Relaxed surfaces of Pd2Sn3 (P63/mmc)

Miller indices refer to the conventional cell with roughly a = 4.3 Å, c = 13.2 Å. A slab's termination, or an adsorbate's site, needn't be the most stable one. Unless it was free, the lattice is the bulk crystal's, which may come from another functional.

A (10-10) slab (12 Pd and 18 Sn atoms), relaxed in r2SCAN:
30
Lattice="4.3522 0 0 0 13.1093 0 0 0 25.5873" pbc="T T F"
Sn 0 3.277 7.543
Sn 2.176 7.454 8.27
Sn 2.176 12.21 8.27
Pd 2.176 1.895 8.583
Pd 2.176 4.66 8.583
Sn 0 0.83 9.661
Sn 0 5.725 9.661
Pd 0 8.46 9.673
Pd 0 11.204 9.673
Sn 2.176 9.832 10.821
Sn 2.176 3.277 10.98
Sn 0 7.461 12.134
Sn 0 12.203 12.134
Pd 0 1.891 12.22
Pd 0 4.664 12.22
Pd 2.176 8.445 13.367
Pd 2.176 11.219 13.367
Sn 2.176 0.906 13.453
Sn 2.176 5.648 13.453
Sn 0 9.832 14.608
Sn 0 3.277 14.766
Pd 2.176 1.906 15.914
Pd 2.176 4.649 15.914
Sn 2.176 7.385 15.927
Sn 2.176 12.279 15.927
Pd 0 8.45 17.004
Pd 0 11.214 17.004
Sn 0 0.899 17.318
Sn 0 5.655 17.318
Sn 2.176 9.832 18.044

A (10-10) slab (12 Pd and 18 Sn atoms), relaxed in r2SCAN with the first 10 atoms held:
30
Lattice="4.3522 0 0 0 13.1093 0 0 0 24.3309" pbc="T T F"
Sn 2.176 3.277 10.909
Sn 2.176 9.832 10.909
Pd 0 1.898 12.165
Pd 0 4.657 12.165
Sn 0 7.463 12.165
Sn 0 12.2 12.165
Sn 2.176 0.909 13.422
Sn 2.176 5.646 13.422
Pd 2.176 8.452 13.422
Pd 2.176 11.212 13.422
Sn 0 9.832 7.311
Sn 0 3.277 7.506
Sn 2.176 7.467 8.155
Sn 2.176 12.197 8.155
Pd 2.176 1.873 8.515
Pd 2.176 4.682 8.515
Sn 0 0.815 9.643
Sn 0 5.739 9.643
Pd 0 8.452 9.687
Pd 0 11.211 9.687
Sn 0 9.832 14.615
Sn 0 3.277 14.753
Pd 2.176 1.892 15.872
Pd 2.176 4.663 15.872
Sn 2.176 7.419 15.972
Sn 2.176 12.245 15.972
Pd 0 8.426 16.93
Pd 0 11.238 16.93
Sn 0 0.964 17.262
Sn 0 5.59 17.262

A (0001) slab (4 Pd and 6 Sn atoms), relaxed in r2SCAN:
10
Lattice="4.3522 0 0 -2.1761 3.7691 0 0 0 25.5717" pbc="T T F"
Sn 0 2.513 7.28
Pd 2.176 1.256 8.135
Sn 0 0 9.491
Pd 2.176 1.256 10.879
Sn 0 2.513 11.874
Sn 2.176 1.256 13.698
Pd 0 2.513 14.692
Sn 0 0 16.081
Pd 0 2.513 17.437
Sn 2.176 1.256 18.291

A (20-21) slab (24 Pd and 36 Sn atoms), relaxed in r2SCAN:
60
Lattice="4.3522 0 0 2.1761 26.4881 0 0 0 28.2703" pbc="T T F"
Sn 4.354 3.103 7.758
Pd 2.178 1.626 8.657
Pd 2.178 4.379 8.856
Sn 2.178 7.199 8.916
Sn 4.354 0.293 9.399
Sn 4.353 16.114 9.358
Sn 2.177 11.873 9.541
Sn 4.354 5.298 10.067
Pd 2.177 14.606 10.2
Pd 4.354 7.982 10.453
Pd 2.178 17.346 10.567
Sn 2.178 20.173 10.631
Pd 4.353 10.694 10.793
Sn 2.175 2.676 11.113
Sn 4.353 13.411 11.137
Sn 2.177 24.726 11.409
Sn 2.177 9.186 11.764
Sn 4.354 18.279 11.756
Pd 4.353 1.162 12.07
Pd 4.354 20.991 12.141
Pd 4.351 3.909 12.454
Pd 4.354 23.713 12.712
Sn 4.351 6.674 12.766
Sn 2.176 15.652 12.757
Sn 4.353 26.405 12.959
Sn 4.352 11.358 13.365
Sn 2.178 22.105 13.518
Sn 2.175 4.706 13.83
Pd 4.352 14.118 13.809
Pd 2.175 7.475 14.122
Pd 4.353 16.868 14.148
Sn 4.353 19.637 14.44
Pd 2.176 10.225 14.461
Sn 4.35 2.238 14.752
Sn 2.176 12.984 14.905
Sn 4.352 24.426 15.311
Sn 4.352 8.691 15.514
Sn 2.177 17.669 15.504
Pd 2.174 0.629 15.558
Pd 2.177 20.433 15.816
Pd 2.174 3.352 16.13
Pd 2.176 23.181 16.2
Sn 2.174 6.064 16.514
Sn 4.351 15.157 16.506
Sn 2.175 26.105 16.861
Sn 2.175 10.932 17.133
Sn 4.353 21.667 17.157
Pd 2.175 13.649 17.477
Sn 4.35 4.17 17.639
Pd 4.35 6.997 17.703
Pd 2.174 16.361 17.817
Pd 4.351 9.737 18.07
Sn 2.174 19.044 18.203
Sn 4.351 12.47 18.729
Sn 2.175 8.228 18.912
Sn 2.174 24.05 18.871
Sn 4.35 17.144 19.354
Pd 4.351 19.964 19.414
Pd 4.35 22.717 19.613
Sn 2.175 21.24 20.512

A (10-11) slab (12 Pd and 18 Sn atoms), relaxed in r2SCAN:
30
Lattice="4.3522 0 0 2.1761 13.6403 0 0 0 26.9582" pbc="T T F"
Sn 4.351 2.862 7.701
Pd 2.175 1.287 8.385
Pd 2.174 3.997 8.939
Sn 2.176 13.51 8.974
Sn 2.174 6.81 9.344
Sn 4.35 4.793 10.226
Sn 2.176 11.198 10.685
Sn 2.176 2.013 10.95
Pd 4.35 7.41 10.953
Pd 4.352 0.397 11.723
Pd 4.352 10.038 11.862
Pd 4.353 3.088 12.41
Sn 4.352 12.681 12.43
Sn 2.176 8.339 12.454
Sn 4.352 5.786 13.074
Sn 2.176 3.689 13.884
Sn 4.353 1.135 14.504
Pd 2.176 6.386 14.548
Sn 4.353 10.434 14.528
Pd 4.352 13.077 15.096
Pd 2.177 9.077 15.235
Pd 2.178 2.064 16.005
Sn 4.352 7.461 16.009
Sn 2.176 11.917 16.273
Sn 2.178 4.681 16.732
Sn 4.354 2.664 17.614
Pd 4.354 5.478 18.019
Sn 2.177 9.605 17.984
Pd 4.353 8.187 18.573
Sn 2.177 6.613 19.257
